Relaxed crystal structures

ZrSiPo (P4/nmm), relaxed in r2SCAN+rVV10:
{"group": "P4/nmm", "origin": 2, "cell": {"a": 3.72, "c": 10.419}, "sites": [["Zr", "2c", 0.25, 0.25, 0.2027], ["Si", "2a", 0.75, 0.25, 0], ["Po", "2c", 0.25, 0.25, 0.6541]]}
